Relaxed structures from a DFT study of the asymmetric 24.7° tilt grain boundary about [110], (-6 6 5)/(-7 7 1) in CsCl-type RuAl

They can include metastable forms and reference structures, such as a clean host or a free molecule. Learned potentials proposed many of the starting structures, and made any amorphous part.

A form of the boundary (160 Al and 160 Ru atoms), relaxed in r2SCAN:
320
Lattice="4.2186 0 0.0008 2.1093 20.881 0.0138 -0.0054 5.8255 48.9473" pbc="T T T"
Al 5.273 19.054 0.13
Ru 1.055 6.786 0.323
Al 3.164 15.388 0.417
Ru 3.164 3.121 0.631
Al 5.273 11.732 0.758
Ru 3.163 20.345 0.908
Al 3.164 8.075 1.069
Ru 5.273 16.687 1.174
Al 1.055 4.419 1.391
Ru 3.163 13.02 1.502
Al 3.163 0.76 1.672
Ru 1.054 9.366 1.817
Al 3.163 17.978 1.943
Ru 3.164 5.71 2.145
Al 5.272 14.311 2.235
Ru 1.054 2.052 2.447
Al 3.163 10.655 2.579
Ru 5.273 19.277 2.705
Al 1.054 7 2.891
Ru 3.163 15.603 2.973
Al 3.163 3.35 3.204
Ru 5.272 11.947 3.332
Al 3.163 20.57 3.486
Ru 3.164 8.285 3.64
Al 5.272 16.899 3.726
Ru 1.054 4.635 3.963
Al 3.163 13.234 4.077
Ru 3.163 0.989 4.251
Al 1.054 9.578 4.37
Ru 3.163 18.201 4.511
Al 3.163 5.92 4.722
Ru 5.272 14.519 4.789
Al 1.054 2.28 5.04
Ru 3.163 10.877 5.159
Al 5.272 19.513 5.267
Ru 1.054 7.211 5.461
Al 3.163 15.802 5.493
Ru 3.163 3.557 5.782
Al 5.272 12.178 5.942
Ru 3.163 20.801 6.06
Al 3.163 8.504 6.206
Ru 5.272 17.137 6.267
Al 1.054 4.84 6.554
Ru 3.163 13.436 6.658
Al 3.163 1.217 6.872
Ru 1.054 9.804 6.917
Al 3.163 18.447 7.098
Ru 3.163 6.152 7.293
Al 5.272 14.723 7.315
Ru 1.054 2.475 7.641
Al 3.164 11.104 7.792
Ru 5.272 19.73 7.835
Al 1.055 7.426 8.037
Ru 3.163 16.054 7.98
Al 3.164 3.798 8.329
Ru 5.273 12.389 8.573
Al 3.163 21.024 8.666
Ru 3.164 8.688 8.785
Al 5.272 17.378 8.791
Ru 1.054 5.099 9.143
Al 1.055 9.969 9.338
Al 3.164 13.657 9.275
Ru 3.163 1.445 9.556
Ru 5.273 15.008 9.833
Ru 3.162 18.662 9.774
Al 3.164 6.344 9.907
Al 1.054 2.716 10.182
Al 5.272 20.032 10.242
Al 3.164 16.265 10.312
Ru 3.164 11.308 10.512
Ru 1.053 7.621 10.733
Ru 3.164 3.971 10.883
Al 3.162 8.831 11.243
Al 5.274 13.01 11.406
Al 1.055 5.266 11.727
Ru 1.052 10.41 11.758
Ru 3.165 14.423 11.856
Ru 3.164 20.608 11.898
Al 5.274 15.998 12.156
Ru 3.166 17.625 12.247
Al 5.274 22.242 12.332
Al 5.275 18.998 12.495
Ru 1.056 2.786 12.705
Ru 3.164 6.82 12.887
Al 3.165 4.195 13.218
Ru 1.057 8.394 13.274
Al 3.164 10.037 13.579
Ru 1.056 11.531 13.822
Al 3.165 12.959 13.896
Ru 5.274 14.273 13.979
Al 3.165 15.811 14.122
Ru 5.275 17.339 14.301
Al 3.165 18.933 14.395
Ru 5.274 20.425 14.443
Al 3.165 21.842 14.546
Ru 3.165 2.388 14.836
Al 1.056 3.85 15.034
Ru 3.166 5.409 15.265
Al 1.057 6.798 15.28
Ru 3.166 8.223 15.285
Al 1.056 9.721 15.657
Ru 3.166 11.237 15.761
Al 5.275 12.776 16.083
Ru 3.165 14.222 16.121
Al 5.275 15.668 16.229
Ru 3.165 17.178 16.342
Al 5.274 18.692 16.475
Ru 3.165 20.158 16.594
Al 5.274 21.594 16.789
Ru 1.056 2.163 16.938
Al 3.165 3.621 17.122
Ru 1.056 5.135 17.24
Al 3.166 6.655 17.458
Ru 1.057 8.08 17.537
Al 3.166 9.546 17.694
Ru 1.056 11.025 17.888
Al 3.166 12.515 18.041
Ru 5.275 14.027 18.234
Al 3.166 15.508 18.327
Ru 5.275 16.98 18.458
Al 3.165 18.459 18.574
Ru 5.275 19.915 18.744
Al 3.165 21.377 18.894
Ru 5.275 22.851 19.063
Al 1.056 3.45 19.191
Ru 3.166 4.921 19.361
Al 1.057 6.401 19.507
Ru 3.166 7.885 19.673
Al 1.057 9.344 19.817
Ru 3.166 10.826 19.975
Al 1.056 12.302 20.133
Ru 3.166 13.798 20.282
Al 5.275 15.295 20.444
Ru 3.165 16.766 20.562
Al 5.275 18.234 20.712
Ru 3.166 19.701 20.855
Al 5.275 21.171 21.014
Ru 3.166 22.65 21.154
Al 3.166 3.245 21.314
Ru 1.057 4.716 21.462
Al 3.166 6.19 21.614
Ru 1.057 7.663 21.772
Al 3.166 9.141 21.927
Ru 1.057 10.619 22.074
Al 3.166 12.099 22.223
Ru 5.275 13.581 22.375
Al 3.166 15.067 22.522
Ru 5.275 16.546 22.673
Al 3.166 18.019 22.819
Ru 5.276 19.493 22.969
Al 3.166 20.968 23.112
Ru 5.275 22.442 23.267
Al 1.057 3.033 23.417
Ru 3.166 4.507 23.571
Al 1.057 5.979 23.722
Ru 3.166 7.452 23.875
Al 1.057 8.929 24.02
Ru 3.166 10.41 24.172
Al 1.056 11.888 24.323
Ru 3.166 13.369 24.472
Al 5.275 14.85 24.62
Ru 3.166 16.328 24.772
Al 5.275 17.808 24.923
Ru 3.165 19.285 25.068
Al 5.275 20.759 25.222
Ru 3.166 22.231 25.373
Al 5.275 23.705 25.527
Ru 1.057 4.296 25.676
Al 3.166 5.77 25.832
Ru 1.056 7.245 25.974
Al 3.165 8.719 26.124
Ru 1.056 10.192 26.27
Al 3.166 11.671 26.421
Ru 1.057 13.157 26.568
Al 3.166 14.638 26.72
Ru 5.275 16.119 26.87
Al 3.166 17.597 27.017
Ru 5.275 19.075 27.171
Al 3.166 20.548 27.33
Ru 5.275 22.022 27.482
Al 3.166 23.493 27.629
Ru 3.166 4.088 27.789
Al 1.057 5.567 27.929
Ru 3.166 7.037 28.089
Al 1.057 8.503 28.231
Ru 3.166 9.971 28.382
Al 1.057 11.443 28.499
Ru 3.166 12.94 28.662
Al 5.275 14.436 28.811
Ru 3.166 15.912 28.968
Al 5.275 17.394 29.126
Ru 3.166 18.853 29.27
Al 5.275 20.337 29.436
Ru 3.166 21.817 29.583
Al 5.275 23.288 29.753
Ru 1.057 3.887 29.88
Al 3.166 5.361 30.05
Ru 1.057 6.823 30.2
Al 3.166 8.279 30.369
Ru 1.057 9.758 30.485
Al 3.166 11.23 30.617
Ru 1.057 12.711 30.709
Al 3.166 14.223 30.902
Ru 5.275 15.712 31.056
Al 3.166 17.192 31.25
Ru 5.275 18.658 31.407
Al 3.166 20.083 31.486
Ru 5.275 21.603 31.704
Al 3.167 23.117 31.821
Ru 5.276 24.575 32.005
Al 1.057 5.144 32.155
Ru 3.167 6.58 32.349
Al 1.057 8.046 32.469
Ru 3.167 9.56 32.601
Al 1.057 11.07 32.714
Ru 3.166 12.516 32.822
Al 1.057 13.962 32.861
Ru 3.166 15.5 33.183
Al 5.276 17.017 33.287
Ru 3.166 18.515 33.658
Al 5.275 19.94 33.664
Ru 3.165 21.329 33.679
Al 5.276 22.888 33.909
Ru 3.167 24.35 34.108
Al 3.167 4.896 34.397
Ru 1.057 6.313 34.501
Al 3.167 7.804 34.549
Ru 1.057 9.399 34.642
Al 3.167 10.927 34.821
Ru 1.058 12.465 34.965
Al 3.167 13.779 35.047
Ru 5.276 15.207 35.121
Al 3.167 16.701 35.365
Ru 5.275 18.344 35.67
Al 3.167 22.543 35.725
Ru 3.168 19.918 36.056
Ru 5.276 23.952 36.239
Al 1.056 7.74 36.448
Al 1.057 4.496 36.611
Ru 3.165 9.113 36.696
Al 1.057 10.74 36.787
Ru 3.167 6.129 37.045
Ru 3.167 12.315 37.087
Ru 5.28 16.328 37.185
Al 5.277 21.472 37.216
Al 1.058 13.728 37.537
Al 3.169 17.907 37.701
Ru 3.168 22.767 38.06
Ru 5.278 19.117 38.211
Ru 3.168 15.43 38.432
Al 3.168 10.473 38.632
Al 1.06 6.705 38.701
Al 5.278 24.022 38.762
Al 3.168 20.394 39.036
Ru 1.059 11.73 39.111
Ru 3.17 8.076 39.169
Ru 3.169 25.292 39.388
Al 5.276 16.769 39.605
Al 3.168 13.081 39.668
Ru 5.277 21.639 39.8
Al 1.06 9.36 40.152
Ru 3.168 18.05 40.158
Al 3.169 5.714 40.277
Ru 1.059 14.349 40.37
Al 3.168 22.939 40.614
Al 5.277 19.311 40.907
Ru 3.169 10.684 40.964
Ru 1.059 7.008 41.108
Al 3.168 15.633 41.152
Ru 5.278 24.263 41.303
Al 1.059 12.015 41.628
Ru 3.168 20.586 41.65
Al 3.169 8.29 41.846
Ru 5.278 16.934 42.026
Al 3.169 25.521 42.072
Ru 3.169 13.302 42.286
Al 5.278 21.898 42.389
Ru 1.06 9.601 42.677
Al 3.168 18.234 42.738
Ru 3.169 5.937 42.884
Al 1.059 14.56 43.002
Ru 3.169 23.181 43.162
Al 3.169 10.935 43.451
Ru 5.278 19.527 43.482
Al 1.06 7.225 43.676
Ru 3.168 15.861 43.784
Al 5.278 24.458 43.903
Ru 1.06 12.219 44.155
Al 3.168 20.818 44.221
Ru 3.169 8.537 44.433
Al 5.278 17.16 44.574
Ru 3.169 25.748 44.692
Al 3.169 13.504 44.866
Ru 5.278 22.103 44.98
Al 1.06 9.839 45.218
Ru 3.168 18.452 45.304
Al 3.169 6.167 45.458
Ru 1.059 14.791 45.612
Al 3.169 23.388 45.74
Ru 3.169 11.135 45.971
Al 5.277 19.738 46.052
Ru 1.059 7.461 46.238
Al 3.168 16.083 46.365
Ru 5.278 24.685 46.497
Al 1.06 12.427 46.709
Ru 3.168 21.027 46.799
Al 3.168 8.76 47.001
Ru 5.278 17.371 47.127
Al 3.169 25.978 47.272
Ru 3.169 13.718 47.441
Al 5.277 22.319 47.552
Ru 1.059 10.05 47.769
Al 3.168 18.663 47.875
Ru 3.168 6.393 48.035
Al 1.059 15.006 48.186
Ru 3.167 23.616 48.313
Al 3.168 11.35 48.527
Ru 5.277 19.952 48.621
Al 1.059 7.683 48.813
Ru 3.159 16.266 48.947

A form of the boundary (159 Al and 159 Ru atoms), relaxed in r2SCAN:
318
Lattice="4.2186 0 0.0001 2.1093 20.881 0.0145 -0.0061 -1.3381 48.6418" pbc="T T T"
Al 0 0 0
Ru 2.11 8.608 0.162
Al 4.219 17.224 0.298
Ru 4.218 4.948 0.471
Al 2.109 13.568 0.58
Ru 2.109 1.293 0.763
Al 4.218 9.9 0.914
Ru 2.109 18.517 1.051
Al 2.108 6.243 1.227
Ru 4.218 14.859 1.349
Al 4.218 2.585 1.524
Ru 2.108 11.198 1.645
Al 4.218 19.807 1.81
Ru 4.217 7.53 1.989
Al 2.108 16.156 2.105
Ru 2.109 3.878 2.28
Al 4.217 12.485 2.4
Ru 4.218 0.222 2.574
Al 2.108 8.829 2.723
Ru 4.217 17.443 2.874
Al 4.217 5.168 3.051
Ru 2.108 13.788 3.146
Al 2.108 1.513 3.338
Ru 4.217 10.113 3.472
Al 2.107 18.738 3.617
Ru 2.108 6.465 3.806
Al 4.217 15.078 3.921
Ru 4.217 2.803 4.099
Al 2.107 11.409 4.188
Ru 4.217 20.026 4.38
Al 4.217 7.749 4.568
Ru 2.108 16.378 4.682
Al 2.108 4.097 4.84
Ru 4.217 12.704 4.958
Al 4.217 0.44 5.147
Ru 2.107 9.038 5.288
Al 4.217 17.667 5.46
Ru 4.217 5.39 5.635
Al 2.107 14.01 5.687
Ru 2.108 1.732 5.915
Al 4.217 10.319 6.029
Ru 2.108 18.956 6.183
Al 2.108 6.69 6.414
Ru 4.216 15.305 6.496
Al 4.217 3.022 6.685
Ru 2.107 11.636 6.724
Al 4.217 20.235 6.942
Ru 4.217 7.957 7.152
Al 2.107 16.623 7.282
Ru 2.108 4.307 7.399
Al 4.217 12.92 7.518
Ru 4.217 0.666 7.718
Al 2.108 9.249 7.853
Ru 4.217 17.87 8.048
Ru 2.108 14.253 8.22
Al 4.217 5.611 8.262
Al 2.108 1.941 8.53
Ru 4.217 10.55 8.567
Al 2.108 19.166 8.735
Ru 2.108 6.899 9.034
Al 4.217 15.54 9.119
Al 2.107 11.868 9.217
Ru 4.217 3.203 9.29
Ru 4.217 20.452 9.487
Al 2.108 4.465 9.824
Al 4.217 8.195 9.757
Ru 2.107 16.823 9.903
Ru 4.216 13.158 10.067
Al 4.217 0.855 10.287
Ru 2.107 9.563 10.405
Al 2.107 14.517 10.653
Al 4.217 17.988 10.685
Ru 4.217 5.801 10.968
Al 4.216 10.795 11.088
Ru 2.107 2.159 11.339
Ru 2.107 19.29 11.312
Al 2.108 7.44 11.62
Ru 2.106 12.258 11.728
Al 4.216 3.413 11.806
Al 4.217 20.501 11.848
Ru 4.216 15.6 11.925
Ru 2.105 5.02 12.228
Ru 4.217 8.589 12.473
Al 4.216 13.034 12.71
Al 2.107 10.154 12.777
Al 2.106 17.119 12.778
Ru 2.106 14.521 13.184
Ru 4.216 18.421 13.312
Al 2.106 19.862 13.763
Ru 2.106 0.542 13.98
Al 4.215 1.864 14.036
Ru 2.105 3.333 13.996
Al 4.215 4.866 14.269
Ru 2.106 6.388 14.302
Ru 2.107 12.245 14.648
Al 4.215 7.737 14.779
Ru 2.106 9.099 14.818
Al 4.216 10.602 14.795
Al 4.216 13.714 15.223
Al 4.216 16.723 15.294
Ru 2.106 15.283 15.363
Ru 2.107 18.024 15.521
Al 4.216 19.549 15.729
Ru 4.216 0.187 15.97
Al 2.106 1.708 16.181
Ru 4.215 3.163 16.203
Al 2.106 4.617 16.35
Ru 4.216 6.053 16.529
Al 2.106 7.53 16.785
Ru 4.216 9.058 16.88
Al 2.107 10.545 16.903
Ru 4.216 11.985 16.997
Al 2.107 13.443 17.209
Ru 4.216 14.999 17.327
Al 2.107 16.496 17.652
Ru 4.216 17.92 17.679
Al 2.106 19.357 17.839
Ru 2.107 -0.037 18.03
Al 4.216 1.473 18.192
Ru 2.106 2.953 18.35
Al 4.215 4.396 18.495
Ru 2.106 5.858 18.645
Al 4.216 7.346 18.79
Ru 2.107 8.854 18.945
Al 4.216 10.344 19.065
Ru 2.107 11.795 19.162
Al 4.216 13.27 19.283
Ru 2.107 14.737 19.475
Al 4.216 16.223 19.637
Ru 2.107 17.717 19.838
Al 4.216 19.167 19.959
Ru 4.216 -0.233 20.121
Al 2.106 1.249 20.273
Ru 4.216 2.72 20.448
Al 2.106 4.197 20.608
Ru 4.216 5.675 20.747
Al 2.107 7.149 20.877
Ru 4.216 8.634 21.028
Al 2.107 10.127 21.167
Ru 4.216 11.594 21.297
Al 2.107 13.051 21.432
Ru 4.216 14.526 21.581
Al 2.107 15.999 21.743
Ru 4.216 17.48 21.907
Al 2.107 18.968 22.081
Ru 2.107 -0.438 22.217
Al 4.216 1.034 22.383
Ru 2.107 2.509 22.543
Al 4.216 3.993 22.697
Ru 2.107 5.469 22.846
Al 4.216 6.942 22.986
Ru 2.107 8.422 23.121
Al 4.216 9.903 23.267
Ru 2.107 11.371 23.416
Al 4.216 12.842 23.551
Ru 2.107 14.317 23.693
Al 4.216 15.791 23.847
Ru 2.106 17.27 24.005
Al 4.216 18.754 24.16
Ru 4.216 -0.652 24.321
Al 2.107 0.823 24.482
Ru 4.216 2.306 24.637
Al 2.107 3.785 24.796
Ru 4.216 5.26 24.949
Al 2.107 6.734 25.092
Ru 4.216 8.205 25.227
Al 2.107 9.674 25.376
Ru 4.216 11.155 25.521
Al 2.107 12.634 25.657
Ru 4.216 14.107 25.797
Al 2.107 15.584 25.946
Ru 4.216 17.068 26.1
Al 2.107 18.543 26.259
Ru 4.216 20.015 26.425
Al 4.216 0.609 26.562
Ru 2.107 2.096 26.736
Al 4.216 3.578 26.9
Ru 2.107 5.05 27.062
Al 4.216 6.526 27.211
Ru 2.107 7.983 27.346
Al 4.216 9.449 27.475
Ru 2.107 10.943 27.615
Al 4.216 12.428 27.766
Ru 2.107 13.902 27.896
Al 4.216 15.379 28.035
Ru 2.107 16.857 28.194
Al 4.216 18.328 28.369
Ru 2.107 19.809 28.522
Al 2.107 0.41 28.683
Ru 4.216 1.859 28.805
Al 2.107 3.354 29.006
Ru 4.216 4.84 29.168
Al 2.107 6.307 29.36
Ru 4.216 7.782 29.481
Al 2.107 9.233 29.578
Ru 4.216 10.723 29.698
Al 2.107 12.23 29.852
Ru 4.216 13.718 29.998
Al 2.107 15.181 30.148
Ru 4.217 16.624 30.293
Al 2.107 18.104 30.451
Ru 4.216 19.613 30.613
Al 4.216 0.219 30.804
Ru 2.107 1.656 30.963
Al 4.216 3.08 30.99
Ru 2.107 4.577 31.316
Al 4.216 6.134 31.433
Ru 2.107 7.592 31.645
Al 4.216 9.031 31.739
Ru 2.107 10.519 31.763
Al 4.216 12.046 31.857
Ru 2.107 13.524 32.113
Al 4.216 14.96 32.293
Ru 2.107 16.414 32.44
Al 4.217 17.868 32.462
Ru 2.107 19.389 32.673
Al 2.107 0.027 32.914
Ru 4.216 1.552 33.121
Al 2.107 2.854 33.349
Ru 4.217 4.293 33.279
Al 2.107 5.862 33.42
Al 2.107 8.975 33.848
Ru 4.216 10.477 33.825
Al 2.107 11.839 33.864
Ru 4.216 7.332 33.995
Ru 4.217 13.189 34.34
Al 2.108 14.71 34.374
Ru 4.217 16.243 34.647
Al 2.108 17.712 34.607
Ru 4.217 19.034 34.663
Al 4.217 -0.286 34.879
Ru 2.107 1.155 35.33
Ru 4.216 5.055 35.459
Al 4.216 2.457 35.865
Al 2.107 6.542 35.933
Al 4.215 9.423 35.866
Ru 2.106 10.987 36.17
Ru 4.218 14.556 36.415
Ru 2.107 3.977 36.717
Al 2.106 -0.925 36.795
Al 2.107 16.163 36.837
Ru 4.216 7.318 36.914
Al 4.215 12.137 37.023
Ru 4.216 0.286 37.331
Ru 4.216 17.417 37.304
Al 2.106 8.782 37.555
Ru 2.106 13.775 37.675
Al 2.106 1.588 37.958
Al 4.216 5.059 37.989
Ru 4.215 10.013 38.238
Al 2.106 18.722 38.355
Ru 2.107 6.419 38.575
Ru 4.215 2.753 38.74
Al 4.215 15.112 38.819
Al 2.106 11.381 38.886
Ru 2.106 -0.875 39.156
Al 4.215 7.708 39.426
Ru 2.106 16.374 39.352
Al 2.106 4.036 39.524
Ru 4.215 12.678 39.609
Al 4.215 0.411 39.908
Ru 2.106 9.027 40.076
Al 4.215 17.635 40.113
Ru 4.215 5.324 40.423
Al 2.106 13.965 40.381
Ru 2.106 1.707 40.594
Al 4.215 10.327 40.79
Ru 2.106 18.911 40.925
Al 2.106 6.656 41.125
Ru 4.215 15.269 41.244
Al 4.215 2.954 41.361
Ru 2.106 11.619 41.491
Al 2.106 -0.658 41.701
Ru 4.216 7.94 41.919
Al 2.106 16.554 41.958
Ru 2.106 4.271 42.146
Al 4.215 12.887 42.228
Ru 4.215 0.62 42.46
Al 2.106 9.257 42.614
Ru 4.215 17.844 42.728
Al 4.216 5.567 42.956
Ru 2.106 14.186 43.008
Al 2.105 1.91 43.183
Ru 4.215 10.539 43.355
Al 2.106 19.136 43.496
Ru 2.106 6.873 43.685
Al 4.215 15.48 43.803
Ru 4.215 3.199 43.961
Al 2.106 11.828 44.075
Ru 2.106 -0.45 44.263
Al 4.215 8.168 44.455
Ru 2.105 16.774 44.544
Al 2.105 4.499 44.722
Ru 4.215 13.112 44.837
Al 4.215 0.838 45.025
Ru 2.106 9.463 45.171
Al 4.215 18.063 45.304
Ru 4.215 5.789 45.497
Al 2.105 14.409 45.591
Ru 2.106 2.134 45.769
Al 4.215 10.748 45.92
Ru 2.105 19.355 46.069
Al 2.105 7.092 46.242
Ru 4.214 15.698 46.363
Al 4.215 3.42 46.538
Ru 2.106 12.047 46.654
Al 2.105 -0.231 46.833
Ru 4.214 8.379 46.998
Al 2.105 16.991 47.119
Ru 2.105 4.718 47.293
Al 4.214 13.334 47.416
Ru 4.214 1.059 47.592
Al 2.104 9.677 47.729
Ru 4.214 18.283 47.88
Al 4.214 6.009 48.062
Ru 2.104 14.629 48.172
Al 2.104 2.352 48.344
Ru 4.213 10.969 48.48
